Relaxed surfaces of Gd2Ti2Se2O5 (I4/mmm)

Miller indices refer to the conventional cell with roughly a = 3.8 Å, c = 24.1 Å. A slab's termination, or an adsorbate's site, needn't be the most stable one. Unless it was free, the lattice is the bulk crystal's, which may come from another functional.

A (001) slab (4 Gd, 10 O, 4 Se and 4 Ti atoms), relaxed in r2SCAN:
22
Lattice="3.8251 0 0 0 7.6503 0 0 0 25.0863" pbc="T T F"
Se 0 -0.001 7.649
Se 0 3.825 7.649
Gd 1.913 1.912 8.785
Gd 1.913 5.737 8.785
O 1.913 -0.001 10.308
O 0 1.912 10.308
O 1.913 3.825 10.308
O 0 5.737 10.308
Ti 0 0 10.745
Ti 0 3.825 10.745
O 0 0 12.543
O 0 3.825 12.543
Ti 0 0 14.341
Ti 0 3.825 14.341
O 1.913 0.001 14.779
O 0 1.913 14.779
O 1.913 3.826 14.779
O 0 5.738 14.779
Gd 1.913 1.913 16.301
Gd 1.913 5.738 16.301
Se 0 0.001 17.437
Se 0 3.826 17.437

A (211) slab (12 Gd, 30 O, 12 Se and 12 Ti atoms), relaxed in r2SCAN:
66
Lattice="8.5532 0 0 -2.566 12.0669 0 0 0 25.3002" pbc="T T F"
Se 4.852 3.712 7.285
O 1.266 9.536 7.756
Gd 5.107 7.982 7.98
O 5.06 0.024 8.15
O 1.207 2.108 8.473
Se 2.635 6.813 8.491
O -1.811 9.383 8.542
Ti 5.268 1.761 8.613
Ti 2.45 10.357 8.682
Gd 2.566 3.806 9.039
O 4.202 9.622 9.111
O 6.865 2.069 9.325
Gd 0.108 8.374 9.339
Se -0.009 4.739 9.705
Ti 0.201 1.852 9.835
O 4.201 2.268 10.027
O -2.487 12.014 9.98
Ti 6.066 10.268 10.085
Se 6.037 6.941 10.289
O 1.716 9.83 10.304
Gd 6.076 3.876 10.75
O 1.731 2.358 11.029
O -0.852 9.835 10.993
Gd 3.39 8.199 11.119
Se 3.459 4.994 11.508
O 5.056 9.808 11.744
O 7.739 2.481 11.769
O 3.397 0.17 11.945
Ti 3.373 1.969 11.855
Se 0.846 7.262 12.018
Ti 0.819 10.426 12.011
O 5.166 2.483 12.521
Gd 0.844 4.053 12.462
Gd -1.7 8.378 12.838
O 2.532 9.948 12.779
Ti 6.878 2.004 13.29
Se 6.852 5.169 13.282
O 6.867 0.194 13.355
Ti 4.325 10.461 13.445
O -0.041 9.95 13.531
O 2.642 2.623 13.556
Se 4.239 7.437 13.792
Gd 4.308 4.232 14.181
O -0.003 2.596 14.308
O 5.967 10.072 14.271
Gd 1.622 8.555 14.551
O 5.982 2.6 14.996
Se 1.661 5.49 15.011
Ti 1.632 2.163 15.216
O 1.632 0.417 15.32
O 3.497 10.162 15.274
Ti -1.057 10.579 15.465
Se -0.847 7.692 15.595
Gd 7.59 4.057 15.961
O 0.833 10.361 15.975
O 3.496 2.809 16.189
Gd 5.132 8.625 16.261
Ti 5.248 2.073 16.618
Ti 2.43 10.669 16.688
O 0.955 3.047 16.758
Se 5.063 5.617 16.809
O -2.062 10.322 16.827
O 5.203 0.339 17.15
Gd 2.591 4.448 17.32
O 6.432 2.895 17.544
Se 2.846 8.719 18.016

A (101) slab (8 Gd, 20 O, 8 Se and 8 Ti atoms), relaxed in r2SCAN:
44
Lattice="3.8251 0 0 1.9126 12.1876 0 0 0 29.7872" pbc="T T F"
O 1.913 9.342 7.738
Gd 3.825 8.215 8.018
Se 3.825 3.912 8.192
O 1.913 12.027 8.932
Ti 3.825 1.733 9.305
Ti 1.913 10.37 9.39
O 1.913 1.76 9.468
O 3.825 9.796 9.536
Se 1.913 7.01 9.8
Gd 1.913 3.936 10.51
O 3.825 2.545 11.016
O 1.913 10.116 11.36
Gd 3.825 8.593 11.65
Se 3.825 5.372 12.239
Ti 3.825 2.339 12.903
O 1.913 2.779 12.858
O 3.825 0.53 13.023
O 3.825 10.466 13.229
Ti 1.913 10.926 13.179
Se 1.913 7.914 13.713
Gd 1.913 4.679 14.345
O 3.825 3.194 14.672
O 1.913 10.794 15.115
Gd 3.825 9.309 15.442
Se 3.825 6.074 16.075
Ti 3.825 3.063 16.608
O 1.913 3.523 16.558
O 3.825 1.27 16.764
O 3.825 11.209 16.929
Ti 1.913 11.649 16.884
Se 1.913 8.616 17.548
Gd 1.913 5.395 18.138
O 3.825 3.872 18.427
O 1.913 11.443 18.771
Gd 3.825 10.052 19.277
Se 3.825 6.978 19.987
O 1.913 0.041 20.32
O 1.913 4.192 20.252
Ti 3.825 3.618 20.397
Ti 3.825 0.068 20.482
O 3.825 1.962 20.856
Se 1.913 10.076 21.595
Gd 1.913 5.773 21.77
O 3.825 4.646 22.049

A (301) slab (16 Gd, 40 O, 16 Se and 16 Ti atoms), relaxed in r2SCAN with the first 34 atoms held:
88
Lattice="3.8251 0 0 1.9126 36.1603 0 0 0 25.3289" pbc="T T F"
O 0 0 10.755
Ti 3.825 1.795 10.85
O 1.913 2.239 10.873
Se 3.825 4.846 11.011
Gd 3.825 8.242 11.191
O 1.913 9.781 11.273
O 1.913 14.259 11.51
Gd 3.825 15.798 11.591
Se 3.825 19.193 11.771
O 1.913 21.8 11.909
Ti 3.825 22.245 11.933
O 3.825 24.039 12.028
Ti 3.825 25.834 12.123
O 1.913 26.278 12.146
Se 3.825 28.886 12.284
Gd 3.825 32.281 12.464
O 1.913 33.82 12.546
O 3.825 2.138 12.783
Gd 1.913 3.677 12.865
Se 1.913 7.072 13.044
O 3.825 9.68 13.182
Ti 1.913 10.124 13.206
O 1.913 11.919 13.301
Ti 1.913 13.713 13.396
O 3.825 14.158 13.42
Se 1.913 16.765 13.558
Gd 1.913 20.16 13.738
O 3.825 21.699 13.819
O 3.825 26.177 14.056
Gd 1.913 27.716 14.138
Se 1.913 31.112 14.318
O 3.825 33.719 14.456
Ti 1.913 34.163 14.479
O 1.913 35.958 14.574
Se 3.825 20.203 7.491
O 1.913 14.549 7.834
O 3.825 24.442 7.947
Gd 3.825 15.711 7.964
Ti 3.825 22.546 8.333
O 1.913 26.574 8.303
Se 3.825 29.336 8.252
Ti 3.825 26.123 8.398
O 1.913 22.493 8.478
O 1.913 33.616 8.849
Gd 3.825 32.27 8.856
O 3.825 2.559 9.049
Se 1.913 7.537 9.032
Gd 1.913 3.754 9.207
O 1.913 12.025 9.294
O 3.825 10.016 9.392
Ti 1.913 10.101 9.477
Se 1.913 17.172 9.545
Ti 1.913 13.727 9.586
O 3.825 14.32 9.662
Gd 1.913 20.423 9.764
O 3.825 21.87 10.09
Gd 1.913 28.118 10.127
O 3.825 26.451 10.229
Se 1.913 31.168 10.645
Ti 1.913 34.326 10.603
O 3.825 33.846 10.663
Ti 3.825 1.632 14.726
O 1.913 2.112 14.666
Se 3.825 4.79 14.684
O 1.913 9.507 15.1
Gd 3.825 7.84 15.202
O 1.913 14.088 15.239
Gd 3.825 15.535 15.565
O 1.913 21.638 15.667
Ti 3.825 22.231 15.743
Se 3.825 18.786 15.784
O 1.913 25.942 15.937
Ti 3.825 25.857 15.852
O 3.825 23.933 16.035
Gd 3.825 32.204 16.122
Se 3.825 28.421 16.297
O 1.913 33.399 16.28
O 3.825 2.342 16.48
Gd 1.913 3.688 16.473
Ti 1.913 9.835 16.931
O 3.825 13.465 16.851
O 3.825 9.384 17.026
Ti 1.913 13.412 16.996
Se 1.913 6.622 17.077
O 1.913 11.516 17.381
Gd 1.913 20.247 17.365
O 3.825 21.409 17.495
Se 1.913 15.755 17.838

A (110) slab (16 Gd, 40 O, 16 Se and 16 Ti atoms), relaxed in r2SCAN with the first 36 atoms held:
88
Lattice="10.8191 0 0 -2.7048 12.0366 0 0 0 26.1991" pbc="T T F"
O 2.705 0 11.747
O 8.114 0 11.747
Ti 2.705 1.797 11.747
Ti 8.114 1.797 11.747
Gd 0 3.783 11.747
Gd 5.41 3.783 11.747
Se 2.705 4.853 11.747
Se 8.114 4.853 11.747
Se 0 7.183 11.747
Se 5.41 7.183 11.747
Gd 2.705 8.253 11.747
Gd 8.114 8.253 11.747
Ti 0 10.239 11.747
Ti 5.41 10.239 11.747
O 1.352 2.242 13.1
O 4.057 2.242 13.1
O 6.762 2.242 13.1
O 9.467 2.242 13.1
O -1.352 9.794 13.1
O 1.352 9.794 13.1
O 4.057 9.794 13.1
O 6.762 9.794 13.1
O 0 0 14.452
O 5.41 0 14.452
Ti 0 1.797 14.452
Ti 5.41 1.797 14.452
Gd 2.705 3.783 14.452
Gd 8.114 3.783 14.452
Se 0 4.853 14.452
Se 5.41 4.853 14.452
Se 2.705 7.183 14.452
Se 8.114 7.183 14.452
Gd 0 8.253 14.452
Gd 5.41 8.253 14.452
Ti 2.705 10.239 14.452
Ti 8.114 10.239 14.452
Se 2.705 8.197 7.815
Se 8.115 8.197 7.815
O 1.324 2.229 7.863
O 4.088 2.23 7.863
O 6.733 2.229 7.863
O 9.497 2.23 7.863
O 2.705 11.825 8.79
O 8.114 11.825 8.79
Ti 0.001 1.719 8.851
Ti 5.41 1.719 8.851
Gd 2.705 3.465 8.91
Gd 8.115 3.465 8.91
Se 0.001 5.128 8.867
Se 5.41 5.128 8.867
Gd 0 7.822 9.028
Gd 5.41 7.822 9.028
Ti 2.705 10.181 9.25
Ti 8.114 10.181 9.25
O -1.31 9.666 10.341
O 1.31 9.666 10.34
O 4.1 9.666 10.341
O 6.719 9.666 10.34
O 1.355 2.282 10.511
O 4.055 2.281 10.511
O 6.764 2.282 10.511
O 9.465 2.281 10.511
O -1.355 9.755 15.688
O 1.354 9.755 15.689
O 4.055 9.755 15.688
O 6.764 9.755 15.689
O 1.31 2.37 15.859
O 4.1 2.371 15.859
O 6.719 2.37 15.859
O 9.51 2.371 15.859
Ti 2.705 1.855 16.949
Ti 8.114 1.855 16.949
Gd 0 4.215 17.171
Gd 5.41 4.215 17.171
Se -0.001 6.908 17.332
Se 5.409 6.908 17.332
Gd 2.704 8.571 17.289
Gd 8.114 8.571 17.289
Ti -0.001 10.317 17.348
Ti 5.409 10.317 17.348
O 2.705 0.211 17.409
O 8.114 0.211 17.409
O -1.324 9.807 18.336
O 1.322 9.806 18.336
O 4.086 9.807 18.336
O 6.731 9.806 18.336
Se 2.704 3.839 18.384
Se 8.114 3.839 18.384
